Relaxed structures: Pm-3m CuAu3(100) on Fm-3m TiC(100)

5 cells of CuAu3(100) on 9 of TiC(100), with [02-1] along [011]; the film is strained by +2.6% and +2.6% in the plane and −3.9% along its normal. The learned potential PET-MAD placed the film on the substrate, for up to three pairs of terminations. DFT then relaxed up to 6 Å on each side of the interface, with the rest of the substrate held and the rest of the film rigid, and the same atoms of each slab alone.

The interface (45 Au, 54 C, 15 Cu and 54 Ti atoms), relaxed in r2SCAN+rVV10:
168
Lattice="9.1767 0 0 0 9.1767 0 0 0 35.84" pbc="T T F"
C -0.001 0 6.549
C 3.058 0 6.549
C 6.117 0 6.549
C -0.001 3.059 6.549
C 3.058 3.059 6.549
C 6.117 3.059 6.549
C -0.001 6.118 6.549
C 3.058 6.118 6.549
C 6.117 6.118 6.549
Ti 1.528 1.53 6.65
Ti 4.587 1.53 6.65
Ti 7.646 1.53 6.65
Ti 1.528 4.589 6.65
Ti 4.587 4.589 6.65
Ti 7.646 4.589 6.65
Ti 1.528 7.648 6.65
Ti 4.587 7.648 6.65
Ti 7.646 7.648 6.65
Ti 3.058 0.002 8.739
Ti 6.117 0.002 8.739
Ti 9.176 0.002 8.739
C 1.528 1.529 8.723
C 4.587 1.529 8.723
C 7.645 1.529 8.723
Ti 3.058 3.061 8.739
Ti 6.117 3.061 8.739
Ti 9.176 3.061 8.739
C 1.528 4.588 8.723
C 4.587 4.588 8.723
C 7.645 4.588 8.723
Ti 3.058 6.12 8.739
Ti 6.117 6.12 8.739
Ti 9.176 6.12 8.739
C 1.528 7.647 8.723
C 4.587 7.647 8.723
C 7.645 7.647 8.723
C 0 -0.001 10.876
C 3.058 -0.001 10.876
C 6.117 -0.001 10.876
Ti 1.528 1.532 10.883
Ti 4.587 1.532 10.883
Ti 7.646 1.532 10.883
C 0 3.058 10.876
C 3.058 3.058 10.876
C 6.117 3.058 10.876
Ti 1.528 4.591 10.883
Ti 4.587 4.591 10.883
Ti 7.646 4.591 10.883
C 0 6.117 10.876
C 3.058 6.117 10.876
C 6.117 6.117 10.876
Ti 1.528 7.65 10.883
Ti 4.587 7.65 10.883
Ti 7.646 7.65 10.883
Ti 0 0 13.04
Ti 3.059 0.002 13.033
Ti 3.056 3.058 13.031
Ti 6.118 3.057 13.032
Ti 9.174 3.06 13.033
C 4.588 4.589 13.046
Ti 0.001 6.117 13.033
Ti 3.057 6.12 13.031
Ti 6.119 6.119 13.031
Ti 6.116 9.175 13.033
C 1.528 1.53 13.052
C 4.586 1.529 13.05
C 7.646 1.529 13.052
C 1.528 4.591 13.051
C 7.647 4.587 13.051
C 1.529 7.649 13.052
C 4.589 7.649 13.051
C 7.647 7.648 13.052
C 3.058 0.001 15.222
C 6.117 0 15.223
C 9.176 0 15.229
Ti 1.525 1.534 15.179
Ti 4.585 1.529 15.175
Ti 7.642 1.527 15.178
C 3.055 3.062 15.209
C 6.114 3.057 15.209
C 9.175 3.059 15.223
Ti 1.528 4.591 15.175
Ti 4.587 4.589 15.162
Ti 7.647 4.587 15.175
C 0 6.118 15.222
C 3.061 6.121 15.209
C 6.119 6.115 15.209
Ti 4.589 7.649 15.175
Ti 7.65 7.643 15.179
Ti 1.533 7.651 15.179
Ti 3.063 0.007 17.288
Ti 9.175 -0.001 17.317
Ti 3.061 3.071 17.274
Ti 6.104 3.062 17.274
Ti 9.169 3.063 17.289
C 4.587 4.588 17.338
Ti 0.005 6.112 17.289
Ti 3.069 6.115 17.275
Ti 6.113 6.106 17.275
Ti 6.112 9.17 17.288
C 1.522 1.533 17.36
C 4.57 1.533 17.378
C 7.642 1.522 17.36
C 1.531 4.605 17.379
C 7.643 4.571 17.378
C 4.604 7.644 17.379
C 7.653 7.643 17.36
C 1.533 7.654 17.359
Cu 4.532 1.536 19.329
Cu 7.632 4.535 19.33
Cu 1.534 4.643 19.331
Cu 4.639 7.642 19.331
Au 7.274 1.701 19.452
Au 1.7 1.894 19.452
Au 4.581 4.59 19.47
Au 7.481 7.279 19.452
Au 1.89 7.486 19.452
Cu 9.168 0.007 20.232
Au 4.571 0.003 21.444
Au 5.537 2.764 21.436
Au 2.752 3.632 21.439
Au 9.168 4.594 21.443
Au 6.406 5.551 21.436
Au 3.618 6.418 21.435
Au 1.898 0.852 21.876
Au 8.317 1.919 21.874
Au 0.833 7.268 21.87
Au 7.247 8.337 21.868
Au 4.578 4.595 23.444
Cu 3.705 1.917 23.537
Cu 7.255 3.725 23.538
Cu 1.897 5.464 23.536
Cu 5.444 7.274 23.536
Au 6.28 1.006 23.566
Au 0.988 2.889 23.567
Au 8.161 6.303 23.566
Au 2.867 8.177 23.567
Cu 9.161 0.004 23.67
Au 4.574 0.006 25.48
Au 1.821 0.923 25.481
Au 8.244 1.842 25.48
Au 5.492 2.759 25.481
Au 2.738 3.677 25.48
Au 9.163 4.594 25.481
Au 6.409 5.513 25.48
Au 3.657 6.429 25.481
Au 0.903 7.348 25.48
Au 7.328 8.264 25.481
Cu 9.166 0.007 27.442
Au 6.41 0.92 27.392
Cu 3.66 1.843 27.442
Au 0.904 2.756 27.392
Cu 7.331 3.678 27.442
Au 4.575 4.591 27.392
Cu 1.825 5.514 27.442
Au 8.245 6.426 27.392
Cu 5.495 7.349 27.442
Au 2.739 8.261 27.392
Au 4.577 0.003 29.284
Au 1.827 0.921 29.285
Au 8.248 1.838 29.284
Au 5.498 2.757 29.285
Au 2.742 3.674 29.284
Au 9.169 4.592 29.285
Au 6.412 5.509 29.284
Au 3.663 6.427 29.285
Au 0.906 7.344 29.284
Au 7.333 8.263 29.285

The strained slab of Pm-3m CuAu3(100) alone (45 Au and 15 Cu atoms), relaxed in r2SCAN+rVV10:
60
Lattice="9.1767 0 0 0 9.1767 0 0 0 23.04" pbc="T T F"
Au 6.562 0.839 6.749
Au 0.88 2.529 6.725
Au 4.591 4.664 6.726
Au 8.224 6.644 6.73
Au 2.616 8.33 6.752
Cu 7.256 3.531 6.94
Cu 1.936 5.679 6.943
Cu 3.504 1.808 6.959
Cu 5.6 7.332 6.964
Cu 9.162 9.172 6.955
Au 0.003 4.601 8.467
Au 4.577 0.007 8.62
Au 5.406 2.715 8.624
Au 2.699 3.733 8.622
Au 6.468 5.439 8.668
Au 3.73 6.48 8.697
Au 1.803 0.92 8.817
Au 8.226 1.867 8.772
Au 0.91 7.331 8.758
Au 7.327 8.263 8.822
Cu 9.158 0.011 10.644
Au 6.359 0.947 10.636
Cu 3.651 1.878 10.587
Au 0.892 2.846 10.615
Cu 7.307 3.682 10.582
Au 4.573 4.579 10.603
Cu 1.84 5.498 10.572
Au 8.266 6.354 10.622
Cu 5.494 7.322 10.607
Au 2.774 8.259 10.643
Au 4.571 0.009 12.54
Au 1.819 0.926 12.541
Au 8.242 1.845 12.54
Au 5.489 2.761 12.541
Au 2.736 3.68 12.54
Au 9.16 4.597 12.541
Au 6.406 5.516 12.54
Au 3.654 6.432 12.541
Au 0.9 7.351 12.54
Au 7.325 8.267 12.541
Cu 9.163 0.01 14.502
Au 6.407 0.923 14.452
Cu 3.657 1.846 14.502
Au 0.901 2.758 14.452
Cu 7.328 3.681 14.502
Au 4.572 4.594 14.452
Cu 1.822 5.516 14.502
Au 8.243 6.429 14.452
Cu 5.493 7.352 14.502
Au 2.737 8.264 14.452
Au 4.574 0.006 16.344
Au 1.825 0.924 16.345
Au 8.245 1.841 16.344
Au 5.495 2.76 16.345
Au 2.739 3.677 16.344
Au 9.166 4.595 16.345
Au 6.41 5.512 16.344
Au 3.66 6.43 16.345
Au 0.904 7.347 16.344
Au 7.331 8.265 16.345

The interface (45 Au, 54 C, 15 Cu and 54 Ti atoms), relaxed in r2SCAN+rVV10:
168
Lattice="9.1767 0 0 0 9.1767 0 0 0 36" pbc="T T F"
C -0.001 0 6.531
C 3.058 0 6.531
C 6.117 0 6.531
C -0.001 3.059 6.531
C 3.058 3.059 6.531
C 6.117 3.059 6.531
C -0.001 6.118 6.531
C 3.058 6.118 6.531
C 6.117 6.118 6.531
Ti 1.528 1.53 6.631
Ti 4.587 1.53 6.631
Ti 7.646 1.53 6.631
Ti 1.528 4.589 6.631
Ti 4.587 4.589 6.631
Ti 7.646 4.589 6.631
Ti 1.528 7.648 6.631
Ti 4.587 7.648 6.631
Ti 7.646 7.648 6.631
Ti 3.058 0.002 8.72
Ti 6.117 0.002 8.72
Ti 9.176 0.002 8.72
C 1.528 1.529 8.704
C 4.587 1.529 8.704
C 7.645 1.529 8.704
Ti 3.058 3.061 8.72
Ti 6.117 3.061 8.72
Ti 9.176 3.061 8.72
C 1.528 4.588 8.704
C 4.587 4.588 8.704
C 7.645 4.588 8.704
Ti 3.058 6.12 8.72
Ti 6.117 6.12 8.72
Ti 9.176 6.12 8.72
C 1.528 7.647 8.704
C 4.587 7.647 8.704
C 7.645 7.647 8.704
C 0 -0.001 10.857
C 3.058 -0.001 10.857
C 6.117 -0.001 10.857
Ti 1.528 1.532 10.865
Ti 4.587 1.532 10.865
Ti 7.646 1.532 10.865
C 0 3.058 10.857
C 3.058 3.058 10.857
C 6.117 3.058 10.857
Ti 1.528 4.591 10.865
Ti 4.587 4.591 10.865
Ti 7.646 4.591 10.865
C 0 6.117 10.857
C 3.058 6.117 10.857
C 6.117 6.117 10.857
Ti 1.528 7.65 10.865
Ti 4.587 7.65 10.865
Ti 7.646 7.65 10.865
Ti -0.001 0.001 13.019
Ti 3.057 0.002 13.016
Ti 6.119 -0.001 13.016
C 1.529 1.53 13.03
C 4.586 1.53 13.034
C 7.646 1.529 13.036
Ti 3.056 3.058 13.012
Ti 6.117 3.058 13.014
Ti 9.175 3.059 13.015
C 1.529 4.59 13.032
C 4.588 4.589 13.032
C 7.646 4.588 13.032
Ti 0 6.12 13.015
Ti 3.058 6.12 13.014
Ti 6.119 6.12 13.013
C 1.529 7.649 13.036
C 4.589 7.648 13.034
C 7.646 7.648 13.03
Ti 4.588 4.589 15.145
C -0.001 0.001 15.21
C 6.116 0.002 15.205
Ti 1.523 1.532 15.163
Ti 4.587 1.528 15.156
Ti 7.641 1.528 15.163
C 3.06 3.064 15.193
C 6.113 3.057 15.199
C 9.171 3.059 15.199
Ti 1.532 4.593 15.154
Ti 7.644 4.584 15.154
C 0.005 6.118 15.199
C 3.062 6.12 15.199
C 6.115 6.113 15.193
Ti 1.534 7.649 15.163
Ti 4.588 7.649 15.156
Ti 7.652 7.646 15.163
C 3.059 9.175 15.205
Ti -0.001 0.001 17.297
Ti 3.057 0.003 17.278
C 1.519 1.537 17.301
Ti 3.063 3.07 17.256
Ti 6.102 3.062 17.278
Ti 9.167 3.064 17.266
C 1.533 4.6 17.339
C 7.643 4.578 17.338
Ti 0.009 6.114 17.265
Ti 3.074 6.114 17.279
Ti 6.112 6.106 17.255
C 7.656 7.64 17.297
Ti 6.118 9.175 17.278
C 4.573 1.534 17.357
C 7.641 1.521 17.367
C 4.588 4.588 17.368
C 4.602 7.643 17.356
C 1.535 7.657 17.367
Au 1.588 1.853 19.385
Au 7.584 7.335 19.378
Au 4.442 1.435 19.544
Au 7.343 1.712 19.515
Au 7.589 4.535 19.513
Au 1.591 4.649 19.515
Au 1.836 7.468 19.515
Au 4.731 7.72 19.543
Au 4.591 4.58 19.57
Au 0 -0.001 20.625
Au 5.688 2.844 21.543
Au 3.481 6.302 21.538
Cu 2.871 3.591 21.578
Cu 6.293 5.546 21.585
Au 9.175 4.568 21.713
Au 2.244 0.98 21.759
Au 6.971 8.136 21.781
Cu 4.612 9.161 21.784
Cu 8.247 2.037 21.919
Cu 0.915 7.111 21.909
Au 4.585 4.569 23.541
Au 0.004 9.162 23.615
Au 6.456 0.937 23.66
Au 3.779 1.839 23.743
Au 0.952 2.712 23.67
Au 7.318 3.74 23.699
Au 1.859 5.402 23.694
Au 8.239 6.421 23.684
Au 5.399 7.299 23.742
Au 2.72 8.196 23.657
Au 1.839 0.897 25.595
Cu 8.257 1.815 25.613
Au 5.51 2.732 25.595
Cu 2.751 3.651 25.613
Au 0.004 4.567 25.595
Cu 6.421 5.486 25.613
Au 3.674 6.403 25.595
Cu 0.915 7.321 25.613
Au 7.345 8.238 25.595
Cu 4.586 9.157 25.613
Au 6.425 0.893 27.535
Au 3.674 1.814 27.537
Au 0.919 2.729 27.535
Au 7.345 3.649 27.537
Au 4.59 4.564 27.535
Au 1.839 5.484 27.537
Au 8.261 6.399 27.535
Au 5.51 7.32 27.537
Au 2.755 8.235 27.535
Au 0.004 9.155 27.537
Cu 8.263 1.813 29.267
Cu 2.757 3.649 29.267
Cu 6.428 5.484 29.267
Cu 0.922 7.319 29.267
Cu 4.593 9.155 29.267
Au 1.844 0.893 29.5
Au 5.514 2.728 29.5
Au 0.008 4.564 29.5
Au 3.679 6.399 29.5
Au 7.35 8.235 29.5

The strained slab of Pm-3m CuAu3(100) alone (45 Au and 15 Cu atoms), relaxed in r2SCAN+rVV10:
60
Lattice="9.1767 0 0 0 9.1767 0 0 0 23.04" pbc="T T F"
Au 6.429 0.892 6.709
Au 3.674 1.81 6.71
Au 0.923 2.728 6.709
Au 7.345 3.646 6.71
Au 4.593 4.563 6.709
Au 1.839 5.481 6.71
Au 8.264 6.399 6.709
Au 5.509 7.316 6.71
Au 2.758 8.234 6.709
Au 0.003 9.152 6.71
Au 1.837 0.892 8.602
Cu 8.261 1.814 8.554
Au 5.507 2.728 8.602
Cu 2.755 3.649 8.554
Au 0.001 4.563 8.602
Cu 6.425 5.484 8.554
Au 3.672 6.398 8.602
Cu 0.919 7.32 8.554
Au 7.343 8.234 8.602
Cu 4.59 9.155 8.554
Au 6.424 0.895 10.513
Au 3.671 1.815 10.513
Au 0.918 2.73 10.513
Au 7.342 3.65 10.513
Au 4.589 4.566 10.513
Au 1.836 5.486 10.513
Au 8.26 6.401 10.513
Au 5.506 7.321 10.513
Au 2.754 8.236 10.513
Au 0.001 9.156 10.513
Au 1.837 0.897 12.425
Cu 8.255 1.815 12.444
Au 5.508 2.732 12.425
Cu 2.749 3.651 12.444
Au 0.002 4.567 12.425
Cu 6.42 5.486 12.444
Au 3.673 6.403 12.425
Cu 0.914 7.321 12.444
Au 7.343 8.238 12.425
Cu 4.584 9.157 12.444
Au 6.424 0.893 14.366
Au 3.673 1.813 14.367
Au 0.918 2.728 14.366
Au 7.343 3.649 14.367
Au 4.588 4.564 14.366
Au 1.837 5.484 14.367
Au 8.259 6.399 14.366
Au 5.508 7.319 14.367
Au 2.753 8.235 14.366
Au 0.002 9.155 14.367
Cu 8.262 1.813 16.097
Cu 2.756 3.648 16.097
Cu 6.426 5.484 16.097
Cu 0.92 7.319 16.097
Cu 4.591 9.155 16.097
Au 1.842 0.893 16.331
Au 5.513 2.728 16.331
Au 0.007 4.564 16.331
Au 3.677 6.399 16.331
Au 7.348 8.235 16.331
